Relaxed structures from a DFT study of a Si dangling bond (backed by three Si, a centre of the Pb family) near the interface of SiO2 on Si(001) (model 2)

They can include metastable forms and reference structures, such as a clean host or a free molecule. Learned potentials proposed many of the starting structures, and made any amorphous part.

A reaction's end (FH7O84Si167), relaxed in HSE06:
259
Lattice="12.1738 0 0 0 12.1738 0 0.0833 -0.0539 29.9199" pbc="T T T"
H 12.095 8.159 0.081
Si 9.05 6.946 0.236
H 3.895 11.073 0.384
Si 7.052 10.747 0.532
Si 4.102 5.253 0.689
O 7.83 7.919 0.695
Si 0.873 0.402 0.849
H 4.477 10.819 0.772
F 3.474 1.274 1.023
O 8.599 5.568 0.951
Si 10.061 3.01 1.119
O 3.864 6.797 1.102
Si 11.141 7.755 1.126
Si 5.003 1.787 1.229
O 1.874 11.343 1.215
Si 0.013 4.107 1.251
Si 10.873 11.644 1.295
Si 7.302 8.848 1.955
O 2.915 9.07 1.958
Si 6.169 0.043 2.24
Si 1.094 2.328 2.324
Si 8.731 4.59 2.255
Si 4.745 3.767 2.396
Si 9.898 1.154 2.512
Si 12.035 6.071 2.498
Si 3.518 7.636 2.458
Si 10.976 9.656 2.498
Si 2.448 10.541 2.511
Si 5.574 8.012 3.525
Si 6.738 4.28 3.564
Si 9.013 9.191 3.641
Si 4.323 11.502 3.616
Si 7.922 0.665 3.676
Si 2.943 2.987 3.681
Si 1.777 6.662 3.739
Si 10.258 5.457 3.849
Si 11.621 1.812 3.904
Si 0.597 10.207 3.893
Si 6.12 6.136 4.913
Si 3.667 1.161 4.989
Si 7.293 2.483 5.018
Si 4.924 9.727 5.025
Si 8.483 10.993 5.044
Si 2.384 4.819 5.061
Si 9.621 7.352 5.064
Si 10.954 3.654 5.183
Si 1.203 8.411 5.207
Si 0.026 12.109 5.162
Si 4.28 5.476 6.316
Si 1.883 0.562 6.432
Si 5.471 1.829 6.366
Si 9.097 3.034 6.45
Si 7.842 6.705 6.423
Si 3.093 9.095 6.415
Si 6.688 10.363 6.418
Si 10.319 11.537 6.432
Si 0.608 4.261 6.499
Si 11.48 7.876 6.458
Si 4.87 3.66 7.727
Si 6.084 0.013 7.751
Si 9.724 1.192 7.781
Si 1.241 2.394 7.784
Si 8.487 4.874 7.781
Si 12.131 6.078 7.832
Si 3.671 7.269 7.751
Si 7.264 8.533 7.779
Si 10.926 9.723 7.799
Si 2.472 10.918 7.785
Si 7.908 0.582 9.123
Si 11.575 1.773 9.127
Si 3.058 3.037 9.124
Si 6.675 4.247 9.135
Si 1.824 6.713 9.125
Si 5.453 7.914 9.139
Si 9.095 9.117 9.135
Si 0.612 10.329 9.123
Si 4.281 11.571 9.128
Si 10.308 5.454 9.166
Si 3.659 1.202 10.497
Si 7.278 2.387 10.472
Si 10.935 3.593 10.47
Si 2.434 4.875 10.459
Si 6.09 6.098 10.481
Si 9.717 7.314 10.495
Si 1.218 8.532 10.51
Si 4.86 9.755 10.493
Si 8.517 10.944 10.497
Si 12.187 12.129 10.515
Si 9.109 2.953 11.814
Si 0.593 4.249 11.786
Si 4.265 5.481 11.817
Si 6.686 10.366 11.841
Si 1.852 0.562 11.874
Si 5.476 1.788 11.869
Si 7.902 6.726 11.853
Si 11.537 7.937 11.853
Si 3.036 9.185 11.866
Si 10.356 11.498 11.871
Si 1.242 2.44 13.131
Si 8.495 4.818 13.085
Si 12.116 6.067 13.125
Si 3.683 7.335 13.136
Si 9.704 1.129 13.207
Si 4.898 3.657 13.17
Si 7.344 8.6 13.212
Si 10.976 9.719 13.321
Si 2.425 10.942 13.346
Si 6.025 12.123 13.262
Si 11.592 1.79 14.438
Si 1.795 6.738 14.367
Si 3.075 3.036 14.485
Si 6.738 4.26 14.518
Si 10.266 5.417 14.454
Si 5.513 7.959 14.502
Si 7.865 0.51 14.59
Si 9.128 9.163 14.693
Si 4.26 11.497 14.746
Si 0.596 10.344 14.761
Si 2.539 4.981 15.671
Si 7.395 2.435 15.84
Si 10.966 3.591 15.765
Si 6.354 6.201 15.794
Si 9.396 7.108 15.848
Si 3.658 1.285 15.947
Si 12.148 0.145 16.003
Si 1.155 8.343 15.962
Si 4.856 9.565 16.108
Si 8.483 10.979 16.145
O 7.866 6.651 16.413
Si 0.608 4.481 16.927
Si 4.224 6.031 16.998
Si 11.479 7.281 17.107
Si 10.099 0.269 17.225
Si 5.557 1.987 17.181
Si 9.346 2.594 17.169
Si 1.787 0.924 17.33
Si 3.208 8.212 17.273
Si 6.744 9.961 17.534
O 12.11 5.846 17.566
O 5.314 3.34 18.048
O 6.003 0.85 18.24
H 2.158 11.972 18.223
Si 1.462 3.014 18.495
O 11.326 8.063 18.512
O 9.127 3.355 18.63
Si 4.273 4.409 18.672
O 2.999 8.493 18.882
O 2.897 3.616 19.003
Si 6.018 11.613 19.009
O 9.938 10.16 19.158
Si 7.283 8.404 19.347
O 8.834 7.862 19.425
Si 10.497 11.659 19.383
O 6.261 7.134 19.494
Si 10.252 8.638 19.544
O 4.535 11.368 19.62
O 0.497 2.957 19.794
O 12.065 11.711 19.835
O 4.881 4.944 20.07
Si 8.913 3.205 20.232
O 7.066 11.706 20.244
O 7.902 1.982 20.51
Si 2.945 8.313 20.49
O 9.647 0.066 20.633
Si 5.391 6.362 20.641
H 7.06 9.225 20.558
O 2.333 0.024 20.786
O 10.329 2.883 20.93
O 1.452 7.891 20.941
Si 8.124 0.466 21.016
O 8.264 4.497 20.968
O 4.084 7.263 20.991
O 10.987 8.643 20.97
Si 3.653 11.264 20.963
Si 11.909 2.762 21.192
O 3.24 9.728 21.189
Si 0.757 12.113 21.155
Si 12.21 7.902 21.724
O 0.186 1.321 21.757
O 11.727 6.369 21.829
O 6.326 5.987 21.917
O 4.538 11.705 22.229
O 0.116 3.849 22.304
Si 7.365 4.791 22.297
O 0.642 10.979 22.269
H 7.945 0.331 22.462
O 6.618 3.422 22.757
Si 12.02 5.281 22.97
O 0.135 8.638 23.172
Si 12.233 10.215 23.545
O 8.278 5.233 23.567
O 5.01 1.561 23.728
O 1.168 5.766 23.736
Si 4.614 0.005 23.764
O 10.724 10.747 23.785
O 10.833 5.304 24.048
Si 6.136 2.64 24.091
O 3.167 11.947 24.445
Si 9.434 4.8 24.623
O 5.724 11.376 24.602
O 9.557 3.187 24.74
O 8.226 10.639 24.737
O 7.35 1.865 24.847
O 0.975 10.526 24.845
O 5.651 6.33 24.946
O 6.357 8.87 24.948
O 3.256 5.236 25.027
Si 9.74 11.095 25.017
O 5.479 3.728 25.074
O 9.675 0.537 25.222
Si 1.671 5.398 25.209
Si 6.755 10.387 25.327
Si 8.857 1.918 25.447
Si 4.765 5.093 25.495
Si 2.389 10.995 25.484
O 1.014 3.97 25.64
O 3.292 9.703 25.838
Si 6.064 7.59 25.867
O 9.188 5.47 26.079
O 1.284 6.612 26.211
O 10.306 10.177 26.22
O 2.92 2.43 26.632
O 7.373 7.249 26.748
Si 1.392 2.909 26.811
O 0.465 1.558 26.854
O 4.835 7.884 26.868
O 2.145 11.743 26.891
O 8.819 2.223 27.031
O 6.726 10.562 26.953
O 4.756 5.155 27.11
H 3.643 2.678 27.215
Si 3.734 8.992 27.228
Si 8.279 6.032 27.294
O 12.026 8.505 27.499
Si 1.101 7.437 27.592
Si 11.129 9.872 27.567
Si 0.905 0.221 27.691
O 7.314 4.821 27.789
O 12.002 11.206 27.84
O 2.438 8.309 27.907
O 5.452 2.921 28.086
O 1.137 3.707 28.176
Si 5.779 4.514 28.164
O 4.465 10.051 28.216
O 5.536 0.294 28.268
Si 5.872 10.867 28.324
O 9.311 0.152 28.519
Si 8.918 1.719 28.545
O 9.145 6.596 28.546
O 0.936 6.297 28.749
O 10.014 9.787 28.763
Si 5.908 1.676 29.028
O 1.251 0.702 29.199
O 7.492 1.826 29.29
Si 1.303 4.804 29.326
O 9.901 2.645 29.427
O 5.471 5.127 29.616
Si 9.403 11.085 29.595
O 2.866 4.731 29.796

A reaction's end (FH5O84Si167), relaxed in HSE06:
257
Lattice="12.1738 0 0 0 12.1738 0 0.0833 -0.0539 29.9199" pbc="T T T"
H 12.102 8.156 0.076
Si 9.05 6.939 0.227
Si 7.027 10.739 0.551
Si 4.111 5.248 0.688
O 7.836 7.914 0.696
Si 0.902 0.387 0.84
O 8.603 5.559 0.941
F 3.495 1.254 1.016
Si 10.065 3 1.116
O 3.894 6.796 1.088
Si 11.144 7.743 1.115
Si 5.012 1.795 1.231
Si 0.019 4.09 1.248
O 1.942 11.343 1.158
Si 10.888 11.632 1.288
O 2.982 9.085 1.915
Si 7.308 8.838 1.96
Si 6.166 0.044 2.236
Si 8.737 4.585 2.249
Si 1.105 2.313 2.321
Si 4.748 3.769 2.4
Si 3.543 7.641 2.439
Si 9.91 1.142 2.507
Si 12.044 6.062 2.487
Si 10.982 9.644 2.488
Si 2.48 10.542 2.467
Si 5.586 8.004 3.527
Si 6.747 4.276 3.561
Si 9.022 9.183 3.639
Si 4.329 11.502 3.605
Si 7.929 0.656 3.668
Si 2.947 2.986 3.679
Si 1.79 6.668 3.717
Si 10.267 5.453 3.841
Si 11.63 1.806 3.9
Si 0.621 10.205 3.856
Si 6.131 6.129 4.913
Si 3.673 1.159 4.983
Si 7.303 2.475 5.01
Si 2.392 4.826 5.049
Si 4.932 9.726 5.016
Si 8.491 10.987 5.038
Si 9.631 7.346 5.058
Si 0.04 12.098 5.144
Si 10.962 3.651 5.176
Si 1.216 8.416 5.187
Si 4.287 5.473 6.311
Si 1.89 0.558 6.423
Si 5.48 1.825 6.359
Si 9.106 3.03 6.442
Si 7.853 6.701 6.42
Si 11.494 7.877 6.444
Si 3.101 9.094 6.406
Si 6.696 10.36 6.412
Si 10.333 11.531 6.42
Si 0.617 4.263 6.489
Si 6.092 0.01 7.745
Si 4.877 3.656 7.72
Si 3.678 7.268 7.743
Si 9.736 1.187 7.77
Si 1.248 2.393 7.774
Si 8.495 4.869 7.775
Si 12.14 6.08 7.822
Si 7.271 8.53 7.773
Si 10.935 9.719 7.79
Si 2.479 10.915 7.777
Si 7.918 0.579 9.114
Si 11.584 1.773 9.119
Si 3.064 3.034 9.116
Si 6.682 4.244 9.129
Si 1.831 6.712 9.118
Si 5.459 7.912 9.133
Si 9.102 9.115 9.127
Si 0.619 10.327 9.116
Si 4.288 11.568 9.121
Si 10.317 5.454 9.158
Si 3.665 1.2 10.49
Si 7.285 2.384 10.464
Si 10.943 3.592 10.462
Si 2.44 4.872 10.452
Si 6.096 6.096 10.474
Si 9.723 7.312 10.488
Si 1.224 8.53 10.504
Si 4.867 9.753 10.487
Si 8.524 10.941 10.489
Si 12.194 12.128 10.508
Si 9.116 2.952 11.807
Si 0.6 4.247 11.78
Si 4.271 5.479 11.811
Si 7.908 6.725 11.847
Si 11.542 7.935 11.848
Si 6.692 10.365 11.835
Si 1.857 0.56 11.869
Si 5.483 1.786 11.862
Si 3.042 9.183 11.86
Si 10.363 11.497 11.864
Si 1.247 2.438 13.126
Si 8.499 4.816 13.079
Si 12.121 6.065 13.119
Si 3.687 7.333 13.131
Si 9.709 1.128 13.201
Si 4.903 3.654 13.163
Si 7.35 8.599 13.207
Si 10.98 9.718 13.315
Si 2.429 10.94 13.341
Si 6.031 12.121 13.256
Si 11.597 1.789 14.434
Si 10.27 5.416 14.448
Si 1.799 6.737 14.363
Si 3.081 3.034 14.48
Si 6.742 4.259 14.512
Si 5.518 7.958 14.496
Si 7.871 0.508 14.586
Si 9.132 9.163 14.689
Si 4.265 11.495 14.74
Si 0.6 10.342 14.757
Si 2.544 4.979 15.665
Si 7.399 2.433 15.835
Si 10.969 3.59 15.761
Si 6.357 6.199 15.789
Si 9.4 7.106 15.843
Si 3.662 1.282 15.942
Si 12.152 0.144 15.999
Si 1.157 8.342 15.959
Si 4.86 9.564 16.102
Si 8.486 10.979 16.144
O 7.87 6.649 16.406
Si 0.611 4.479 16.92
Si 4.227 6.032 16.994
Si 11.481 7.278 17.104
Si 10.104 0.27 17.225
Si 5.561 1.986 17.175
Si 9.348 2.593 17.167
Si 1.791 0.921 17.326
Si 3.212 8.214 17.269
Si 6.743 9.962 17.532
O 12.115 5.843 17.559
O 5.315 3.339 18.041
O 6.009 0.851 18.237
H 2.16 11.972 18.223
Si 1.463 3.012 18.489
O 11.325 8.054 18.512
O 9.123 3.354 18.628
Si 4.274 4.407 18.665
O 3.006 8.503 18.877
O 2.897 3.613 18.997
Si 6.018 11.615 19.009
O 9.942 10.159 19.147
Si 7.28 8.403 19.344
O 8.832 7.864 19.423
Si 10.502 11.656 19.383
O 6.26 7.132 19.493
Si 10.251 8.638 19.539
O 4.537 11.383 19.627
O 0.497 2.954 19.787
O 12.067 11.702 19.845
O 4.879 4.941 20.063
Si 8.911 3.204 20.23
O 7.069 11.703 20.241
O 7.906 1.977 20.509
Si 2.948 8.32 20.486
O 9.65 0.06 20.634
Si 5.386 6.36 20.637
H 7.055 9.224 20.554
O 2.33 0.02 20.798
O 10.329 2.888 20.926
O 1.451 7.908 20.933
Si 8.127 0.462 21.015
O 8.256 4.492 20.969
O 4.078 7.26 20.984
O 10.985 8.65 20.966
Si 3.657 11.269 20.971
Si 11.909 2.766 21.187
O 3.254 9.73 21.192
Si 0.754 12.112 21.166
Si 12.21 7.908 21.717
O 0.184 1.325 21.756
O 11.733 6.374 21.812
O 6.316 5.981 21.916
O 4.54 11.716 22.238
O 0.121 3.856 22.294
Si 7.35 4.782 22.294
O 0.633 10.991 22.293
H 7.947 0.325 22.461
O 6.601 3.411 22.748
Si 12.011 5.287 22.958
O 0.131 8.636 23.169
O 8.251 5.223 23.572
Si 12.225 10.208 23.559
O 1.146 5.777 23.741
Si 4.604 0.011 23.776
O 4.987 1.571 23.752
O 10.711 10.729 23.804
O 10.809 5.308 24.017
Si 6.123 2.648 24.095
O 3.157 11.927 24.447
Si 9.422 4.796 24.613
O 5.719 11.395 24.619
O 9.554 3.184 24.73
O 8.206 10.633 24.789
O 7.339 1.875 24.851
O 0.975 10.501 24.86
O 3.222 5.205 25.038
O 5.581 6.367 24.962
O 6.318 8.881 24.967
Si 9.726 11.089 25.033
O 5.485 3.756 25.068
O 9.663 0.534 25.213
Si 1.64 5.399 25.215
Si 8.851 1.919 25.441
Si 6.724 10.392 25.359
Si 4.734 5.099 25.501
Si 2.382 10.991 25.502
O 0.956 3.982 25.644
Si 6.032 7.604 25.893
O 3.299 9.721 25.904
O 9.187 5.466 26.072
O 1.274 6.619 26.217
O 10.302 10.181 26.237
O 2.894 2.449 26.56
O 7.361 7.24 26.733
Si 1.366 2.91 26.794
O 0.433 1.564 26.855
O 4.845 7.918 26.942
O 2.126 11.767 26.891
O 8.828 2.221 27.025
O 6.656 10.549 26.987
O 4.738 5.158 27.116
H 3.606 2.615 27.181
Si 8.269 6.026 27.282
Si 3.72 9.005 27.3
O 12.012 8.5 27.514
Si 1.086 7.43 27.606
Si 11.12 9.87 27.584
Si 0.884 0.23 27.693
O 7.304 4.813 27.77
O 2.419 8.298 27.941
O 11.995 11.203 27.859
O 5.442 2.913 28.07
O 1.163 3.693 28.175
Si 5.77 4.506 28.153
O 5.508 0.296 28.295
O 4.413 10.058 28.332
Si 5.827 10.867 28.371
O 9.297 0.145 28.52
Si 8.917 1.716 28.539
O 9.132 6.591 28.536
O 0.917 6.279 28.75
O 10 9.782 28.775
Si 5.903 1.684 29.029
O 1.238 0.724 29.193
O 7.489 1.833 29.277
Si 1.305 4.791 29.326
O 9.903 2.635 29.424
O 5.477 5.105 29.614
Si 9.389 11.084 29.602
O 2.866 4.736 29.805
